Relaxed structures: Fm-3m CaF2(111) on I41/a CaMoO4(101)

5 cells of CaF2(111) on 2 of CaMoO4(101), with [1-21] along [11-1]; the film is strained by +4.3% and −2.5% in the plane and −0.5% along its normal. The learned potential PET-MAD placed the film on the substrate, for up to three pairs of terminations. DFT then relaxed up to 6 Å on each side of the interface, with the rest of the substrate held and the rest of the film rigid, and the same atoms of each slab alone.

The interface (46 Ca, 60 F, 16 Mo and 64 O atoms), relaxed in r2SCAN+rVV10:
186
Lattice="-2.6046 6.2236 0 -7.8138 -6.2236 0 0 0 50.4" pbc="T T F"
O -6.285 -0.544 6.786
O -1.076 -0.544 6.786
O -4.59 -2.791 7.191
Ca -7.762 1.229 7.212
Ca -2.553 1.229 7.212
O -1.985 3.433 7.191
O -7.112 -3.712 7.703
O -4.507 2.511 7.703
Mo -5.248 -1.352 7.954
Mo -2.643 4.871 7.954
O -9.064 -0.278 8.294
O -3.855 -0.278 8.294
O -6.457 1.038 9.039
O -1.248 1.038 9.039
Mo -7.802 -3.948 9.295
Mo -5.198 2.276 9.295
O -6.082 -1.74 9.497
O -3.478 4.484 9.497
O -8.637 -2.554 10.019
O -3.428 -2.554 10.019
O -6.493 -4.505 10.366
O -3.889 1.719 10.366
Ca -7.822 -0.345 10.454
Ca -2.613 -0.345 10.454
Ca -5.214 -2.868 11.609
Ca -2.609 3.356 11.609
O -6.466 1.324 11.698
O -1.257 1.324 11.698
O -9.619 -0.634 12.073
O -4.41 -0.634 12.073
O -7.015 -1.442 12.446
O -4.41 4.781 12.446
Mo -7.814 -5.45 12.814
Mo -5.209 0.773 12.814
O -6.552 -4.237 13.135
O -3.947 1.987 13.135
O -9.076 -3.007 13.676
O -3.866 -3.007 13.676
Mo -7.814 -1.793 13.997
Mo -2.605 -1.793 13.997
O -6.008 0.422 14.365
O -0.799 0.422 14.365
O -8.613 -0.386 14.738
O -3.404 -0.386 14.738
O -6.552 -2.338 15.128
O -3.947 3.886 15.128
Ca -7.814 1.863 15.18
Ca -2.605 1.864 15.18
O -9.076 -2.725 16.414
O -3.866 -2.725 16.414
Ca -5.209 -0.703 16.362
Ca -2.605 5.52 16.362
O -7.015 -4.677 16.804
O -4.41 1.546 16.804
O -7.015 0.738 17.177
O -1.805 0.738 17.177
Mo -7.814 -3.27 17.545
Mo -5.209 2.954 17.545
O -6.552 -2.057 17.866
O -3.947 4.167 17.866
O -9.076 -0.827 18.407
O -3.866 -0.827 18.407
Mo -7.814 0.387 18.728
Mo -2.605 0.387 18.728
O -8.613 -3.621 19.096
O -6.008 2.603 19.096
O -6.008 -4.43 19.469
O -3.404 1.794 19.469
O -6.549 -0.163 19.842
Ca -5.203 -2.185 19.943
O -1.369 -0.169 19.857
Ca -2.611 4.03 19.905
Ca -7.806 -4.718 21.073
O -9.167 -0.569 21.104
Ca -5.195 1.493 21.099
O -3.93 -0.615 21.328
O -6.977 -2.493 21.514
O -4.372 3.722 21.521
O -1.757 2.901 21.938
O -4.265 -3.363 22.248
Mo -7.864 -1.107 22.198
Mo -2.559 -1.131 22.351
O -6.609 0.144 22.493
O -1.403 0.205 22.523
O -6.477 -4.895 23.119
O -4.012 1.495 23.224
Mo -2.669 2.652 23.461
Mo -5.086 -3.948 23.71
O -8.51 -1.413 23.778
O -3.221 -1.364 23.967
O -3.315 4.163 24.069
Ca -5.198 -0.276 24.213
Ca -0.107 0.158 24.434
O -5.788 -2.552 24.531
O -1.665 1.986 24.753
O -6.606 1.47 24.895
F -6.534 -4.914 25.913
F -5.015 -0.835 26.409
F -1.194 -0.026 26.429
F -4.372 2.716 26.506
F -8.662 -2.158 26.651
Ca -6.5 -2.715 26.955
Ca -2.715 -1.519 27.142
Ca -2.161 2.302 27.145
Ca -5.75 1.147 27.248
Ca -9.525 -0.238 27.488
F -4.301 -3.177 27.783
F -7.296 -0.349 27.975
F -3.51 0.6 27.959
F -7.819 -4.375 28.072
F -3.122 4.323 28.11
F -6.373 -2.582 29.433
F -2.768 -1.464 29.477
F -5.775 1.152 29.542
F -2.177 2.327 29.585
F -9.47 -0.166 29.707
Ca -7.763 -4.274 30.341
Ca -4.149 -3.053 30.289
Ca -7.195 -0.559 30.318
Ca -3.553 0.661 30.307
Ca -3.079 4.362 30.367
F -8.592 -2.243 31.115
F -4.987 -0.996 31.089
F -1.361 0.22 31.093
F -8.097 1.529 31.087
F -4.476 2.732 31.121
F -7.696 -4.274 32.659
F -4.05 -3.029 32.659
F -7.175 -0.54 32.659
F -3.529 0.705 32.659
F -3.008 4.439 32.659
Ca -8.582 -2.212 33.437
Ca -4.935 -0.967 33.437
Ca -1.289 0.278 33.437
Ca -8.061 1.522 33.437
Ca -4.414 2.767 33.437
F -6.341 -2.64 34.215
F -2.695 -1.395 34.215
F -9.467 -0.15 34.215
F -5.821 1.094 34.215
F -2.174 2.339 34.215
F -8.565 -2.199 35.775
F -4.918 -0.955 35.775
F -1.272 0.29 35.775
F -8.043 1.535 35.775
F -4.397 2.78 35.775
Ca -6.324 -2.627 36.553
Ca -2.678 -1.382 36.553
Ca -9.45 -0.137 36.553
Ca -5.803 1.107 36.553
Ca -2.157 2.352 36.553
F -7.731 -4.3 37.331
F -4.084 -3.055 37.331
F -7.21 -0.565 37.331
F -3.563 0.679 37.331
F -3.042 4.414 37.331
F -6.276 -2.596 38.895
F -2.63 -1.351 38.895
F -9.402 -0.106 38.895
F -5.755 1.138 38.895
F -2.109 2.383 38.895
Ca -7.677 -4.263 39.675
Ca -4.031 -3.018 39.675
Ca -7.156 -0.529 39.675
Ca -3.51 0.716 39.675
Ca -2.989 4.45 39.675
F -8.552 -2.199 40.454
F -4.905 -0.954 40.454
F -1.259 0.291 40.454
F -8.031 1.536 40.454
F -4.384 2.78 40.454
F -7.612 -4.23 41.99
F -3.966 -2.985 41.99
F -7.091 -0.495 41.99
F -3.445 0.749 41.99
F -2.924 4.483 41.99
Ca -8.498 -2.166 42.774
Ca -4.851 -0.921 42.774
Ca -1.205 0.324 42.774
Ca -7.977 1.569 42.774
Ca -4.33 2.813 42.774
F -6.223 -2.582 43.574
F -2.576 -1.338 43.574
F -9.348 -0.093 43.574
F -5.702 1.152 43.574
F -2.055 2.397 43.574

The strained slab of Fm-3m CaF2(111) alone (30 Ca and 60 F atoms), relaxed in r2SCAN+rVV10:
90
Lattice="-2.6046 6.2236 0 -7.8138 -6.2236 0 0 0 30.24" pbc="T T F"
F -8.684 -2.262 6.567
F -5.039 -1.016 6.568
F -1.393 0.229 6.567
F -8.164 1.473 6.567
F -4.517 2.718 6.567
Ca -6.412 -2.677 7.352
Ca -2.765 -1.432 7.353
Ca -9.536 -0.188 7.353
Ca -5.89 1.058 7.353
Ca -2.244 2.301 7.353
F -7.814 -4.347 8.131
F -4.169 -3.101 8.131
F -7.295 -0.611 8.131
F -3.648 0.633 8.131
F -3.127 4.368 8.13
F -6.364 -2.646 9.668
F -2.717 -1.401 9.668
F -9.489 -0.157 9.669
F -5.843 1.088 9.668
F -2.197 2.333 9.667
Ca -7.761 -4.314 10.45
Ca -4.115 -3.068 10.449
Ca -7.24 -0.579 10.45
Ca -3.595 0.666 10.449
Ca -3.073 4.4 10.449
F -8.638 -2.248 11.223
F -4.991 -1.003 11.223
F -1.345 0.242 11.223
F -8.117 1.487 11.223
F -4.47 2.732 11.223
F -7.705 -4.278 12.783
F -4.058 -3.034 12.783
F -7.184 -0.544 12.783
F -3.537 0.701 12.783
F -3.016 4.435 12.783
Ca -8.59 -2.216 13.561
Ca -4.943 -0.972 13.561
Ca -1.297 0.273 13.561
Ca -8.069 1.518 13.561
Ca -4.422 2.763 13.561
F -6.35 -2.644 14.339
F -2.703 -1.4 14.339
F -9.475 -0.155 14.339
F -5.829 1.09 14.339
F -2.182 2.334 14.339
F -8.573 -2.204 15.899
F -4.926 -0.959 15.899
F -1.28 0.286 15.899
F -8.052 1.53 15.899
F -4.405 2.775 15.899
Ca -6.332 -2.631 16.677
Ca -2.686 -1.387 16.677
Ca -9.458 -0.142 16.677
Ca -5.812 1.103 16.677
Ca -2.165 2.348 16.677
F -7.739 -4.304 17.455
F -4.092 -3.059 17.455
F -7.218 -0.57 17.455
F -3.571 0.675 17.455
F -3.051 4.409 17.455
F -6.285 -2.6 19.019
F -2.638 -1.356 19.019
F -9.41 -0.111 19.019
F -5.764 1.134 19.019
F -2.117 2.378 19.019
Ca -7.686 -4.268 19.799
Ca -4.039 -3.023 19.799
Ca -7.165 -0.533 19.799
Ca -3.518 0.711 19.799
Ca -2.997 4.445 19.799
F -8.56 -2.203 20.578
F -4.913 -0.959 20.578
F -1.267 0.286 20.578
F -8.039 1.531 20.578
F -4.392 2.776 20.578
F -7.62 -4.234 22.114
F -3.974 -2.989 22.114
F -7.1 -0.5 22.114
F -3.453 0.745 22.114
F -2.932 4.479 22.114
Ca -8.506 -2.17 22.898
Ca -4.86 -0.925 22.898
Ca -1.213 0.319 22.898
Ca -7.985 1.564 22.898
Ca -4.339 2.809 22.898
F -6.231 -2.587 23.698
F -2.585 -1.342 23.698
F -9.356 -0.097 23.698
F -5.71 1.147 23.698
F -2.064 2.392 23.698
